Relaxed crystal structures

Sc2CuSi (P21/m), relaxed in r2SCAN:
{"group": "P2_1/m", "cell": {"a": 5.454, "b": 3.948, "c": 7.108, "beta": 109.27}, "sites": [["Sc", "2e", 0.1992, 0.25, 0.4154], ["Sc", "2e", 0.2104, 0.25, 0.9348], ["Cu", "2e", 0.6328, 0.25, 0.78], ["Si", "2e", 0.6477, 0.25, 0.2897]]}

Sc2CuSi (P21/m), relaxed in r2SCAN:
{"group": "P2_1/m", "cell": {"a": 5.338, "b": 3.737, "c": 7.647, "beta": 108.93}, "sites": [["Sc", "2e", 0.2024, 0.25, 0.1828], ["Sc", "2e", 0.2281, 0.25, 0.6751], ["Cu", "2e", 0.6556, 0.25, 0.5376], ["Si", "2e", 0.6525, 0.25, 0.0373]]}
